Relaxed point defects in Ca3AsN (Pnma)

Each is one defect in a periodic cell, named by the atoms that it adds and removes. Nearby atoms may have rearranged, and its site needn't be the most stable one. Unless it was free, the lattice is the bulk crystal's, which may come from another functional.

One N vacancy (As16Ca48N15), relaxed in r2SCAN:
79
Lattice="13.3984 0 0 13.3984 0 -13.4011 -6.6992 9.5042 6.7005" pbc="T T T"
Ca 16.804 2.387 -10.317
Ca 23.482 2.385 -10.316
N 16.76 0 -10.053
As 13.288 2.352 -10.068
As 19.989 2.378 -10.042
Ca 14.86 0.204 -8.581
Ca 21.552 0.204 -8.586
Ca 14.846 4.537 -8.599
Ca 21.569 4.535 -8.591
Ca 18.212 0.199 -8.155
Ca 18.202 4.544 -8.163
Ca 11.509 4.554 -8.158
Ca 11.5 0.21 -8.137
Ca 20.072 7.031 -6.964
Ca 13.339 7.125 -6.968
N 6.699 0 -6.701
N 13.398 0 -6.701
As 9.931 2.381 -6.712
As 16.631 2.376 -6.723
N 13.402 4.75 -6.699
N 6.7 4.753 -6.702
As 10.137 7.144 -6.695
As 16.908 7.159 -6.68
Ca 6.737 2.373 -6.426
Ca 13.448 2.376 -6.408
Ca 15.304 4.971 -5.256
Ca 8.599 4.944 -5.233
Ca 8.661 9.311 -5.161
Ca 15.283 9.306 -5.244
Ca 11.945 4.937 -4.807
Ca 5.243 4.953 -4.794
Ca 11.967 9.317 -4.799
Ca 5.167 9.304 -4.733
Ca 10.066 2.383 -3.629
Ca 16.811 2.385 -3.648
N 16.746 0.005 -3.361
N 3.35 4.752 -3.35
N 10.049 4.752 -3.35
As 13.513 7.124 -3.365
As 6.833 7.151 -3.4
N 10.037 0 -3.348
As 6.585 2.381 -3.336
As 13.265 2.353 -3.3
N 3.352 9.499 -3.339
Ca 3.287 7.119 -3.053
Ca 10.032 7.122 -3.072
Ca 14.931 0.2 -1.968
Ca 8.131 0.187 -1.901
Ca 8.153 4.567 -1.894
Ca 14.854 4.552 -1.906
Ca 4.815 0.198 -1.457
Ca 11.436 0.193 -1.54
Ca 11.498 4.561 -1.467
Ca 4.794 4.533 -1.444
Ca 6.649 7.128 -0.292
Ca 13.36 7.131 -0.275
N 6.699 0 0
As 3.189 2.345 -0.02
As 9.961 2.36 -0.005
N -0.001 4.752 0.002
N 6.696 4.754 -0.002
As 3.467 7.128 0.022
As 10.167 7.123 0.012
Ca 6.759 2.379 0.267
Ca 0.026 2.473 0.264
Ca 8.598 9.294 1.436
Ca 1.895 4.96 1.463
Ca 8.588 4.95 1.457
Ca 1.886 9.305 1.454
Ca -1.471 4.969 1.89
Ca 5.251 4.967 1.899
Ca -1.454 9.301 1.885
Ca 5.238 9.3 1.88
As 0.108 7.127 3.342
N -3.35 4.752 3.35
N 3.35 4.752 3.35
As 6.81 7.152 3.368
Ca -3.384 7.119 3.616
Ca 3.293 7.117 3.617
